Relaxed structures: P63/mmc WB2(10-12) on Fm-3m Au(100)

1 cell of WB2(10-12) on 5 of Au(100), with [1-210] along [011]; the film is strained by −2.2% and −3.3% in the plane and +1.9% along its normal. The learned potential PET-MAD placed the film on the substrate, for up to three pairs of terminations. DFT then relaxed up to 6 Å on each side of the interface, with the rest of the substrate held and the rest of the film rigid, and the same atoms of each slab alone.

The interface (30 Au, 40 B and 20 W atoms), relaxed in r2SCAN+rVV10:
90
Lattice="2.9074 0 0 0 14.5368 0 0 0 38.4" pbc="T T F"
Au 1.456 1.448 7.362
Au 1.456 4.355 7.362
Au 1.456 7.262 7.362
Au 1.456 10.17 7.362
Au 1.456 13.077 7.362
Au 0.001 2.9 9.399
Au 0.001 5.807 9.399
Au 0.001 8.715 9.399
Au 0.001 11.622 9.399
Au 0.001 14.529 9.399
Au 1.46 1.457 11.466
Au 1.46 4.364 11.466
Au 1.46 7.271 11.466
Au 1.46 10.179 11.466
Au 1.46 13.086 11.466
Au 0.006 0.08 13.428
Au 0.006 2.949 13.512
Au 0.007 8.601 13.513
Au 0.007 11.559 13.502
Au 0.004 5.811 13.589
Au 1.459 13.22 15.346
Au 1.46 9.917 15.502
Au 1.459 1.474 15.593
Au 1.458 4.313 15.632
Au 1.45 7.111 15.844
Au 0.005 11.682 17.102
Au 0.005 -0.001 17.718
Au 0.005 2.799 17.686
Au 0.002 5.64 17.906
Au 2.901 8.541 17.934
B 0.004 12.582 19.242
W 1.458 10.761 19.253
B 0.004 2.082 19.781
W 1.458 3.836 19.964
B 1.459 8.717 20.024
B 0.004 5.619 20.098
B 1.458 12.837 20.06
B 0.005 9.588 20.546
W 0.004 14.521 20.533
B 1.458 1.751 20.692
B 1.458 5.864 20.944
W 0.004 7.543 21.353
W 0.004 11.622 21.589
B 1.458 13.349 21.833
B 1.458 2.945 22.122
W 0.004 4.679 22.436
B 0.004 9.604 22.411
B 1.458 6.387 22.678
B 0.004 13.659 22.664
W 1.458 0.895 22.914
B 1.458 10.504 22.992
B 0.004 2.632 23.205
B 0.004 6.705 23.532
W 1.458 8.463 23.784
W 1.458 12.528 24.078
B 0.004 14.278 24.307
B 0.006 3.814 24.611
W 1.458 5.555 24.911
B 1.459 10.481 24.851
B 1.458 0.024 25.148
B 0.004 7.308 25.167
W 0.004 1.776 25.404
B 0.005 11.386 25.458
B 1.459 3.517 25.698
B 1.457 7.599 26.003
W 0.004 9.345 26.239
W 0.005 13.401 26.547
B 1.459 0.625 26.792
B 1.46 4.711 27.078
B 0.004 11.349 27.346
W 0.005 6.446 27.363
B 0.005 0.931 27.645
B 1.458 8.213 27.655
W 1.46 2.646 27.877
B 1.459 12.241 27.896
B 0.006 4.386 28.119
B 0.004 8.527 28.495
W 1.457 10.218 28.741
W 1.461 14.281 28.974
B 0.006 1.407 29.45
B 0.006 5.612 29.65
W 1.46 7.317 29.75
B 1.459 12.271 29.906
B 0.006 13.031 30.141
B 1.46 1.785 30.181
W 0.007 3.495 30.19
B 1.461 5.166 30.345
B 0.006 8.817 30.551
B 1.459 9.364 31.018
W 0.006 11.017 31.048

The strained slab of P63/mmc WB2(10-12) alone (40 B and 20 W atoms), relaxed in r2SCAN+rVV10:
60
Lattice="2.9074 0 0 0 14.5368 0 0 0 25.6" pbc="T T F"
B 0.004 12.548 6.89
W 1.458 10.872 6.99
B 1.458 13.233 7.017
B 0.004 2.092 7.454
W 1.458 3.78 7.716
B 1.458 8.756 7.728
B 0.004 5.486 7.759
B 0.004 9.549 8.006
W 0.004 14.499 8.158
B 1.458 1.696 8.316
B 1.458 5.892 8.47
W 0.004 7.538 8.961
W 0.004 11.622 9.216
B 1.458 13.334 9.468
B 1.458 2.919 9.782
W 0.004 4.672 10.089
B 0.004 9.594 10.063
B 1.458 6.375 10.294
B 0.004 13.665 10.266
W 1.458 0.878 10.6
B 1.458 10.489 10.602
B 0.004 2.617 10.859
B 0.004 6.694 11.157
W 1.457 8.449 11.411
W 1.458 12.513 11.707
B 0.004 14.243 11.954
B 0.005 3.8 12.248
W 1.458 5.541 12.547
B 1.458 10.467 12.487
B 1.457 0.01 12.784
B 0.003 7.294 12.803
W 0.004 1.762 13.04
B 0.004 11.373 13.094
B 1.458 3.504 13.334
B 1.457 7.586 13.64
W 0.004 9.331 13.875
W 0.005 13.387 14.183
B 1.459 0.612 14.428
B 1.459 4.697 14.714
W 0.004 6.432 14.999
B 0.004 11.335 14.982
B 0.005 0.917 15.281
B 1.457 8.199 15.291
W 1.459 2.632 15.513
B 1.458 12.227 15.532
B 0.005 4.372 15.755
B 0.004 8.514 16.131
W 1.457 10.204 16.377
W 1.461 14.267 16.61
B 0.006 1.394 17.086
B 0.006 5.598 17.286
W 1.46 7.304 17.386
B 1.459 12.258 17.543
B 1.46 1.772 17.817
W 0.007 3.482 17.826
B 0.006 13.017 17.777
B 1.46 5.152 17.981
B 0.006 8.803 18.187
B 1.459 9.351 18.654
W 0.006 11.004 18.684
